Relaxed point defects in Ag2HgSnS4 (I-42m)

Each is one defect in a periodic cell, named by the atoms that it adds and removes. Nearby atoms may have rearranged, and its site needn't be the most stable one. Unless it was free, the lattice is the bulk crystal's, which may come from another functional.

Hg in place of one S atom (Ag12Hg7S23Sn6, charge -1, atomic moments summing to 0.7 μB), loosely relaxed in r2SCAN:
48
Lattice="2.877 -8.6309 -5.9733 2.877 8.6309 -5.9733 8.6309 -2.877 5.9733" pbc="T T T"
Ag 5.673 -2.718 -9.175
Ag 8.978 -0.641 -8.54
Ag 5.111 3.19 -8.529
S 4.435 -4.345 -7.668
S 4.138 1.241 -7.355
S 7.015 -1.546 -7.33
Hg 3.07 -2.879 -6.171
Sn 5.489 -6.016 -6.097
Sn 5.721 -0.003 -5.986
Hg 3.367 -8.11 -5.831
Hg 8.643 -3 -5.758
S 7.012 -4.537 -4.652
S 12.952 -4.189 -4.734
S 7.128 1.392 -4.604
S 4.412 4.475 -4.575
S 4.358 -1.371 -4.524
S 10.14 -1.312 -4.483
Hg 4.384 -7.129 -3.179
Ag 8.548 -5.783 -3.111
Ag 11.427 -3.076 -3.092
Ag 5.746 -3.011 -3.137
Ag 5.869 3.019 -3.106
Ag 2.832 0 -3.012
Ag 8.549 0.02 -2.981
S 4.28 1.616 -1.731
S 7.192 -1.579 -1.551
S 9.96 -10.058 -1.479
S 7.322 -7.307 -1.465
S 9.914 -4.328 -1.49
S 4.184 -4.183 -1.488
S 1.41 -1.484 -1.545
S 9.978 1.531 -1.534
S 7.274 4.342 -1.511
Hg 5.812 0.25 -0.302
Hg 5.754 -5.739 -0.133
Sn 8.597 -2.881 -0.057
Sn 2.836 -2.736 -0.09
Sn 8.688 2.992 -0.07
Sn 8.694 -8.667 -0.004
Hg 11.41 0.099 0.089
S 4.25 -1.307 1.272
S 7.3 1.562 1.339
S 10.093 -7.224 1.358
S 7.192 -4.222 1.412
S 9.906 -1.499 1.447
Ag 8.624 -5.755 2.869
Ag 5.656 -2.736 2.858
Ag 8.501 0.019 3.006

Hg in place of one Ag atom (Ag11Hg7S24Sn6, charge +1), relaxed in r2SCAN:
48
Lattice="2.877 -8.6309 -5.9733 2.877 8.6309 -5.9733 8.6309 -2.877 5.9733" pbc="T T T"
Ag 5.751 -2.91 -8.952
Ag 8.644 -0.047 -8.952
Hg 5.747 2.877 -8.945
S 4.36 -4.406 -7.439
S 7.117 -1.387 -7.444
S 4.339 1.356 -7.433
Sn 5.767 -5.724 -5.975
Hg 8.646 -2.886 -5.971
Hg 2.934 -2.82 -6.014
Sn 5.79 0.005 -5.981
Sn 11.505 -0.034 -5.98
Sn 5.731 5.765 -5.966
Hg 8.701 2.823 -5.929
S 4.394 -7.151 -4.513
S 7.134 -4.387 -4.496
S 12.878 -4.409 -4.494
S 10.132 -1.363 -4.498
S 4.401 -1.34 -4.516
S 7.121 1.388 -4.508
S 4.398 4.369 -4.507
Ag 8.635 -5.766 -2.984
Ag 5.78 -2.854 -3.017
Ag 11.473 -2.907 -3.011
Ag 2.891 0.004 -2.985
Ag 8.609 0.001 -2.981
Ag 5.742 2.859 -2.961
Ag 8.631 5.752 -2.98
S 10.012 -10.001 -1.471
S 7.277 -7.287 -1.474
S 9.989 -4.256 -1.466
S 4.28 -4.236 -1.459
S 1.513 -1.497 -1.47
S 7.249 -1.507 -1.464
S 9.982 1.52 -1.484
S 7.256 4.245 -1.471
S 4.226 1.504 -1.447
Sn 8.631 -2.866 -0.013
Hg 5.762 0.016 0.011
Hg 11.438 0.072 0.048
Sn 8.617 2.879 -0.003
Hg 11.447 5.703 -0.024
S 9.994 -7.228 1.455
S 7.263 -4.233 1.457
S 4.255 -1.523 1.451
S 10.016 -1.525 1.461
S 7.266 1.506 1.467
Ag 8.611 -5.714 3.006
Ag 8.634 -0.019 2.953

Hg in place of one Sn atom (Ag12Hg7S24Sn5, charge -2), loosely relaxed in r2SCAN:
48
Lattice="2.877 -8.6309 -5.9733 2.877 8.6309 -5.9733 8.6309 -2.877 5.9733" pbc="T T T"
Hg 5.745 0.005 -11.882
Ag 5.719 -2.929 -8.949
S 7.132 -1.415 -7.59
S 4.335 1.402 -7.594
S 4.33 -4.404 -7.415
Hg 8.54 -2.758 -6.115
Hg 3 2.8 -6.099
Sn 5.751 -5.732 -5.977
Hg 5.759 0.031 -5.963
Sn 11.471 -0.004 -5.977
Sn 5.759 5.734 -5.973
Hg 2.945 -2.791 -5.828
Hg 8.555 2.803 -5.832
S 4.396 -7.097 -4.496
S 7.167 -4.397 -4.542
S 12.855 -4.398 -4.484
S 10.125 -1.411 -4.547
S 4.37 4.381 -4.529
S 4.345 -1.414 -4.373
S 7.181 1.415 -4.355
Ag 5.768 -8.648 -2.997
Ag 8.622 -5.771 -2.986
Ag 2.884 -5.695 -2.96
Ag 5.794 -2.905 -3.014
Ag 11.452 -2.901 -2.967
Ag 2.835 -0.007 -2.988
Ag 8.689 -0.009 -2.986
Ag 5.74 2.908 -2.983
Ag 11.502 2.863 -2.997
Ag 8.624 5.729 -2.99
S 7.244 -7.247 -1.457
S 7.292 -1.521 -1.481
S 4.221 1.517 -1.473
S 9.984 -10.014 -1.449
S 9.979 -4.284 -1.443
S 4.29 -4.242 -1.432
S 1.479 -1.514 -1.424
S 10.015 1.519 -1.431
S 7.264 4.251 -1.437
Hg 5.767 -0.001 -0.057
Sn 8.668 -2.857 0.004
Sn 8.636 2.884 -0.01
S 9.975 -7.275 1.433
S 4.277 -1.507 1.429
S 10.016 -1.462 1.449
S 7.26 1.502 1.443
S 7.297 -4.216 1.454
Ag 8.61 -0.019 2.985

Hg in place of one Sn atom (Ag12Hg7S24Sn5, charge -1, atomic moments summing to 0.8 μB), relaxed in r2SCAN:
48
Lattice="2.877 -8.6309 -5.9733 2.877 8.6309 -5.9733 8.6309 -2.877 5.9733" pbc="T T T"
Hg 5.752 0.02 -11.886
Ag 5.745 -2.923 -8.97
Ag 8.643 -0.019 -8.965
S 7.123 -1.406 -7.576
S 4.341 1.388 -7.584
S 4.338 -4.391 -7.425
Hg 8.548 -2.774 -6.114
Hg 2.98 2.802 -6.106
Sn 5.748 -5.727 -5.98
Hg 5.743 0.021 -5.95
Sn 11.484 0.005 -5.977
Sn 5.763 5.742 -5.965
Hg 8.593 2.826 -5.851
Hg 2.934 -2.798 -5.841
S 4.406 -7.097 -4.494
S 7.155 -4.378 -4.54
S 12.859 -4.408 -4.486
S 10.112 -1.399 -4.537
S 4.372 4.362 -4.514
S 4.338 -1.418 -4.369
S 7.181 1.428 -4.369
Ag 8.614 -5.753 -2.989
Ag 2.883 -5.712 -2.968
Ag 5.784 -2.908 -3.003
Ag 11.464 -2.888 -3.002
Ag 2.83 -0.009 -2.979
Ag 8.682 0.006 -3.012
Ag 5.754 2.91 -3.001
Ag 11.496 2.861 -2.998
Ag 8.626 5.729 -2.987
S 7.243 -7.249 -1.452
S 9.993 -4.274 -1.453
S 7.292 -1.514 -1.485
S 4.227 1.523 -1.478
S 9.981 -10.016 -1.445
S 4.272 -4.254 -1.421
S 1.471 -1.528 -1.416
S 10.002 1.513 -1.433
S 7.263 4.242 -1.437
Hg 5.761 -0.006 -0.054
Sn 8.669 -2.859 -0.004
Sn 8.621 2.866 0.01
S 9.98 -7.275 1.447
S 4.272 -1.506 1.446
S 10.031 -1.474 1.45
S 7.301 -4.209 1.463
S 7.245 1.488 1.463
Ag 8.626 -0.028 2.981

Sn in place of one S atom (Ag12Hg6S23Sn7, charge -2), loosely relaxed in r2SCAN:
48
Lattice="2.877 -8.6309 -5.9733 2.877 8.6309 -5.9733 8.6309 -2.877 5.9733" pbc="T T T"
Ag 5.75 -2.854 -9.217
Ag 8.856 -0.715 -8.683
S 4.447 -4.287 -7.536
S 4.341 1.401 -7.447
S 6.964 -1.568 -7.329
Hg 2.976 -2.826 -6.082
Sn 5.732 0.029 -5.995
Sn 5.681 -5.7 -5.871
Hg 8.867 -2.76 -5.942
Hg 3.004 -8.204 -5.725
S 12.796 -4.35 -4.602
S 7.277 -4.242 -4.614
S 7.147 1.381 -4.57
S 4.412 4.376 -4.635
S 4.35 -1.299 -4.499
S 10.255 -1.256 -4.434
Sn 4.662 -7.302 -3.861
Ag 2.718 -5.675 -3.086
Ag 5.762 -2.922 -3.103
Ag 5.754 2.921 -3.081
Ag 8.482 -5.784 -3.027
Ag 8.524 -0.037 -2.986
Ag 8.751 5.619 -3
Ag 11.522 -2.962 -2.934
Ag 2.86 0.024 -2.903
Ag 11.494 2.886 -2.857
S 4.21 -4.255 -1.572
S 9.952 -10.003 -1.499
S 7.264 -7.395 -1.486
S 9.907 -4.266 -1.492
S 7.171 -1.521 -1.452
S 9.914 1.485 -1.476
S 4.226 1.656 -1.543
S 7.261 4.23 -1.509
S 1.459 -1.459 -1.441
Hg 5.734 -5.767 -0.173
Sn 2.897 -2.832 -0.095
Hg 5.628 0.148 -0.079
Sn 8.73 -8.573 0.007
Sn 8.57 -2.88 -0.013
Hg 11.394 -0.068 -0.002
Sn 8.578 2.868 0.007
S 9.987 -7.082 1.429
S 7.266 -4.362 1.383
S 4.418 -1.622 1.389
S 9.897 -1.556 1.518
S 7.216 1.478 1.454
Ag 8.624 0.053 3.062

Sn in place of one S atom (Ag12Hg6S23Sn7, charge -1, atomic moments summing to 0.6 μB), loosely relaxed in r2SCAN:
48
Lattice="2.877 -8.6309 -5.9733 2.877 8.6309 -5.9733 8.6309 -2.877 5.9733" pbc="T T T"
Ag 5.719 -2.861 -9.147
Ag 8.845 -0.454 -8.707
Ag 5.405 3.052 -8.722
S 4.461 -4.356 -7.529
S 7.019 -1.514 -7.368
S 4.233 1.3 -7.369
Hg 3.032 -2.842 -6.092
Sn 5.746 0 -5.977
Sn 5.729 -5.769 -5.922
Hg 8.804 -2.82 -5.913
Hg 3.058 -8.361 -5.797
S 12.817 -4.386 -4.608
S 7.246 -4.297 -4.604
S 7.16 1.372 -4.569
S 4.424 4.395 -4.574
S 4.367 -1.326 -4.485
S 10.225 -1.273 -4.479
Sn 4.423 -7.158 -3.875
Ag 8.557 -5.778 -3.056
Ag 5.766 -2.943 -3.103
Ag 5.8 2.898 -3.069
Ag 11.463 -2.986 -3.029
Ag 8.564 -0.034 -2.977
Ag 11.51 2.829 -3.005
Ag 2.845 0.015 -2.92
S 4.259 1.597 -1.565
S 9.96 -10.039 -1.51
S 7.294 -7.308 -1.471
S 9.95 -4.296 -1.475
S 4.231 -4.196 -1.487
S 7.214 -1.56 -1.485
S 1.435 -1.516 -1.509
S 9.958 1.49 -1.494
S 7.265 4.243 -1.512
Hg 5.766 -5.737 -0.097
Sn 2.851 -2.802 -0.067
Hg 5.724 0.109 -0.134
Sn 8.732 -8.607 -0.023
Sn 8.62 -2.886 -0.02
Sn 8.59 2.862 -0.019
Hg 11.415 0.04 0.066
S 10.068 -7.175 1.398
S 7.264 -4.281 1.429
S 4.314 -1.515 1.376
S 7.243 1.456 1.431
S 9.949 -1.526 1.485
Ag 5.763 -2.902 2.931
Ag 8.609 0.016 3.051

Sn in place of one Ag atom (Ag11Hg6S24Sn7, charge +3), relaxed in r2SCAN:
48
Lattice="2.877 -8.6309 -5.9733 2.877 8.6309 -5.9733 8.6309 -2.877 5.9733" pbc="T T T"
Ag 5.766 -2.979 -8.924
Ag 8.708 -0.056 -8.924
Sn 5.762 2.873 -8.95
S 7.136 -1.402 -7.475
S 4.411 1.421 -7.517
S 4.316 -4.454 -7.441
Hg 3.142 -2.625 -6.195
Hg 8.654 -2.88 -5.97
Sn 11.533 -0.14 -5.965
Sn 5.901 0.031 -6.003
Sn 5.777 -5.651 -5.934
Sn 5.652 5.761 -5.949
Hg 8.927 2.647 -5.753
S 7.138 -4.338 -4.461
S 10.096 -1.344 -4.468
S 4.427 -1.217 -4.542
S 7.108 1.463 -4.49
S 4.398 4.301 -4.497
S 4.356 -7.11 -4.406
S 12.832 -4.483 -4.435
Ag 5.688 -2.854 -3.052
Ag 8.652 -5.745 -3.02
Ag 11.466 -2.864 -3.015
Ag 2.896 0.038 -2.959
Ag 8.521 -0.002 -2.953
Ag 5.703 2.832 -2.844
S 10.085 -10.007 -1.483
S 7.394 -7.316 -1.461
S 4.217 -4.285 -1.526
S 9.995 -4.253 -1.497
S 7.194 -1.552 -1.492
S 1.51 -1.477 -1.484
S 9.918 1.579 -1.544
S 7.246 4.286 -1.483
S 4.167 1.495 -1.364
Sn 8.632 -2.859 -0.052
Hg 11.245 5.481 -0.13
Hg 5.771 -0.019 0.013
Sn 8.548 2.887 -0.011
Hg 11.211 0.289 0.159
S 4.235 -1.561 1.425
S 10.055 -1.553 1.42
S 10.089 -7.294 1.513
S 7.292 -4.206 1.473
S 7.239 1.486 1.457
Ag 8.653 -0.046 2.855
Ag 8.667 -5.727 2.963
Ag 5.763 -2.841 2.996

Sn in place of one Ag atom (Ag11Hg6S24Sn7, charge +1), loosely relaxed in r2SCAN:
48
Lattice="2.877 -8.6309 -5.9733 2.877 8.6309 -5.9733 8.6309 -2.877 5.9733" pbc="T T T"
Ag 5.734 -2.867 -8.953
Sn 5.668 2.845 -8.963
Ag 8.513 0.001 -8.941
S 4.377 -4.412 -7.48
S 7.089 -1.381 -7.405
S 4.249 1.27 -7.212
Sn 5.84 -5.732 -6.076
Hg 2.98 -2.753 -6.104
Hg 8.663 -2.859 -5.965
Sn 5.773 -0.06 -5.868
Sn 5.742 5.807 -5.917
Hg 8.738 2.79 -5.84
S 4.455 -7.173 -4.672
S 7.166 -4.413 -4.543
S 12.89 -4.374 -4.516
S 10.155 -1.32 -4.521
S 7.15 1.337 -4.456
S 4.402 4.405 -4.469
S 4.414 -1.457 -4.429
Ag 8.655 -5.757 -2.971
Ag 5.788 -3.015 -2.981
Ag 11.548 -2.818 -3.04
Ag 2.911 -0.023 -2.983
Ag 5.809 2.906 -3.001
Ag 8.625 -0.056 -2.918
Ag 11.509 2.831 -2.939
S 9.98 -9.981 -1.515
S 7.199 -7.25 -1.541
S 10.004 -4.206 -1.52
S 7.236 -1.557 -1.457
S 1.52 -1.531 -1.486
S 4.307 1.497 -1.534
S 7.275 4.277 -1.47
S 9.98 1.5 -1.444
S 4.303 -4.235 -1.327
Sn 8.581 -8.62 -0.096
Hg 11.43 5.707 -0.11
Sn 8.638 -2.891 -0.004
Hg 5.772 -0.002 -0.008
Sn 8.615 2.901 -0.003
Hg 11.389 0.098 0.169
S 9.916 -7.113 1.279
S 7.259 1.521 1.448
S 7.288 -4.241 1.499
S 9.986 -1.56 1.513
S 4.23 -1.445 1.492
Ag 5.729 -2.867 2.943
Ag 8.612 0.005 2.938

Sn in place of one Ag atom (Ag11Hg6S24Sn7, charge +2, atomic moments summing to 0.7 μB), relaxed in r2SCAN:
48
Lattice="2.877 -8.6309 -5.9733 2.877 8.6309 -5.9733 8.6309 -2.877 5.9733" pbc="T T T"
Ag 5.754 -2.922 -8.931
Ag 8.605 -0.017 -8.938
Sn 5.75 2.876 -8.949
S 4.345 -4.438 -7.462
S 7.109 -1.381 -7.437
S 4.336 1.373 -7.38
Hg 3.036 -2.72 -6.127
Sn 5.796 -5.714 -6.006
Hg 8.643 -2.869 -5.96
Sn 11.493 -0.069 -6.021
Sn 5.818 -0.006 -5.937
Sn 5.713 5.792 -5.925
Hg 8.822 2.735 -5.822
S 4.387 -7.166 -4.551
S 7.125 -4.378 -4.503
S 12.857 -4.425 -4.466
S 4.405 -1.339 -4.488
S 10.128 -1.342 -4.495
S 7.125 1.405 -4.48
S 4.401 4.361 -4.486
Ag 8.643 -5.75 -3.018
Ag 5.723 -2.925 -3.005
Ag 11.504 -2.841 -3.004
Ag 2.89 0.008 -2.957
Ag 8.579 -0.016 -2.953
Ag 5.754 2.876 -2.924
S 10.04 -9.999 -1.494
S 7.294 -7.282 -1.502
S 9.993 -4.249 -1.503
S 1.511 -1.514 -1.479
S 7.228 -1.547 -1.482
S 4.244 1.494 -1.453
S 9.955 1.55 -1.505
S 7.254 4.283 -1.468
S 4.286 -4.252 -1.394
Hg 11.356 5.599 -0.091
Sn 8.638 -2.874 -0.03
Hg 5.776 -0.015 0.001
Sn 8.583 2.894 -0.004
Hg 11.321 0.189 0.126
S 10.014 -7.227 1.394
S 7.287 -4.221 1.483
S 10.035 -1.552 1.452
S 4.242 -1.496 1.472
S 7.251 1.497 1.454
Ag 8.636 -0.031 2.893
Ag 8.66 -5.769 2.972
Ag 5.75 -2.857 2.986

Sn in place of one Hg atom (Ag12Hg5S24Sn7, charge +2), loosely relaxed in r2SCAN:
48
Lattice="2.877 -8.6309 -5.9733 2.877 8.6309 -5.9733 8.6309 -2.877 5.9733" pbc="T T T"
Ag 5.734 -2.872 -8.915
Ag 8.591 -0.046 -8.921
Ag 5.737 2.871 -8.92
S 4.315 -4.389 -7.458
S 7.089 -1.378 -7.399
S 4.393 1.363 -7.416
Sn 5.758 -5.728 -6.067
Sn 2.876 -8.62 -5.967
Hg 2.884 2.865 -5.966
Hg 8.623 2.874 -5.972
Hg 8.583 -2.889 -5.949
Sn 5.747 0.009 -5.929
Sn 11.484 0.022 -5.904
Sn 5.787 5.742 -5.892
S 4.305 -7.202 -4.576
S 12.963 -4.293 -4.576
S 7.069 -4.444 -4.499
S 4.38 -1.376 -4.472
S 10.151 -1.415 -4.502
S 7.142 1.38 -4.493
S 4.356 4.407 -4.482
Ag 8.607 -5.773 -2.991
Ag 5.768 -2.887 -2.984
Ag 2.859 0.004 -2.998
Ag 8.657 -0.01 -2.997
Ag 5.737 2.864 -2.994
Ag 11.523 -2.86 -2.942
S 7.279 -7.313 -1.478
S 9.987 -4.261 -1.51
S 4.206 -4.207 -1.47
S 7.263 -1.497 -1.492
S 4.241 1.475 -1.474
S 10.042 1.516 -1.49
S 7.243 4.272 -1.477
S 10.085 -10.084 -1.399
S 1.411 -1.428 -1.383
Sn 8.626 2.87 -0.091
Hg 11.502 -5.671 0.003
Sn 8.642 -2.867 -0.045
Hg 5.825 0.015 -0.008
S 7.269 -4.233 1.421
S 10.005 -1.523 1.444
S 10.041 -7.262 1.467
S 4.264 -1.458 1.483
S 7.312 1.564 1.466
Ag 8.622 -5.741 2.925
Ag 8.64 -0.024 2.925
Ag 5.761 -2.9 2.958

Ag in place of one Hg atom (Ag33Hg15S64Sn16, charge -1), relaxed in r2SCAN:
128
Lattice="11.5078 11.5078 0 -11.5078 11.5078 0 0 11.5078 11.9465" pbc="T T T"
Hg -0.003 5.72 0
Ag 11.504 11.505 0
Sn -8.645 14.375 0.037
Hg -5.751 17.259 0.006
Sn -2.863 20.156 0.034
S -10.011 13.016 1.443
S -1.497 21.517 1.44
S -1.536 4.257 1.464
S -4.246 7.271 1.466
S 1.504 7.275 1.459
S -7.257 9.976 1.464
S -1.515 10.002 1.468
S 4.242 10.009 1.459
S -4.244 13.023 1.46
S 1.507 13.025 1.467
S 7.254 13.046 1.462
S -7.25 15.774 1.469
S -1.507 15.757 1.459
S 4.24 15.754 1.469
S -4.259 18.766 1.464
S 1.53 18.767 1.463
Ag -8.66 11.502 2.939
Ag 8.646 11.483 2.942
Ag -0.012 20.142 2.947
Ag 2.87 5.751 2.988
Ag 0.003 8.623 2.996
Ag -2.883 11.504 2.993
Ag 2.879 11.501 2.993
Ag -11.496 14.361 2.955
Ag -5.753 14.375 2.993
Ag 0 14.384 2.995
Ag 5.759 14.389 2.995
Ag -2.874 17.256 2.985
Ag 2.886 17.254 2.994
Ag 8.618 17.258 2.995
Ag -5.75 20.137 2.988
Ag 5.761 20.124 2.998
S -1.376 7.129 4.515
S -4.384 10.139 4.517
S 1.372 10.146 4.522
S -7.127 12.86 4.499
S -1.368 12.883 4.52
S 4.393 12.89 4.512
S -10.152 15.9 4.506
S -4.378 15.898 4.518
S 1.378 15.903 4.515
S 7.123 15.903 4.517
S -7.122 18.641 4.518
S -1.351 18.636 4.501
S 4.389 18.636 4.514
S 1.369 21.649 4.502
S -4.378 21.669 4.501
S -1.37 24.389 4.499
Hg -8.63 14.377 5.945
Hg -2.879 20.13 5.945
Sn -0.002 5.756 5.973
Sn -5.757 11.508 5.97
Sn -0.001 11.51 5.984
Sn 5.753 11.506 5.971
Hg -2.879 14.381 5.998
Hg 2.871 14.37 5.98
Sn -5.755 17.262 5.971
Sn -0.002 17.263 5.971
Sn 5.752 17.264 5.972
Hg -8.631 20.129 6.002
Hg 2.868 20.139 5.96
Hg 8.636 20.142 5.988
Sn -0.003 23.016 5.959
Hg -2.873 25.878 5.962
S -1.374 10.147 7.444
S -4.391 12.865 7.439
S 1.365 12.885 7.446
S -7.13 15.896 7.424
S -1.354 15.896 7.44
S 4.384 15.902 7.428
S -10.164 18.638 7.446
S -4.385 18.637 7.426
S 1.372 18.633 7.43
S 7.117 18.634 7.43
S 4.384 21.645 7.428
S -7.13 21.671 7.443
S -1.373 21.653 7.423
S -4.391 24.395 7.43
S 1.364 24.388 7.423
S -1.381 27.409 7.429
Ag 5.754 14.389 8.947
Ag 2.893 17.262 8.949
Ag 8.624 17.255 8.949
Ag -0.003 20.13 8.946
Ag 5.751 20.124 8.947
Ag 2.883 23.011 8.947
Ag -0.001 25.89 8.947
Ag -0.009 14.364 9.002
Ag -2.869 17.255 8.953
Ag -5.756 20.136 8.953
Ag -8.647 22.997 9.002
Ag -2.876 23.011 8.95
Ag 8.649 23.024 8.997
Ag 5.75 25.882 8.952
Ag 2.872 28.762 8.954
Ag 0.011 31.661 9.001
S -1.502 13.015 10.501
S -4.26 15.773 10.475
S 1.537 15.771 10.483
S -7.251 18.763 10.478
S -1.504 18.781 10.483
S 4.248 18.782 10.478
S -10.011 21.523 10.507
S -4.241 21.518 10.484
S 1.514 21.512 10.473
S 7.257 21.489 10.479
S -1.508 24.535 10.477
S 4.244 24.528 10.484
S -7.253 24.557 10.483
S -4.241 27.266 10.476
S 1.504 27.264 10.485
S -1.533 30.278 10.481
Sn -2.866 14.374 11.908
Sn -2.881 20.138 11.944
Sn 2.88 20.14 11.944
Sn -8.648 20.153 11.91
Hg -5.786 23.012 11.945
Hg -0.001 23.01 11.944
Hg 5.787 23.011 11.945
Sn -2.879 25.898 11.945
Sn 2.877 25.896 11.945
Hg -0.003 28.8 11.944
Hg 5.748 28.764 11.939
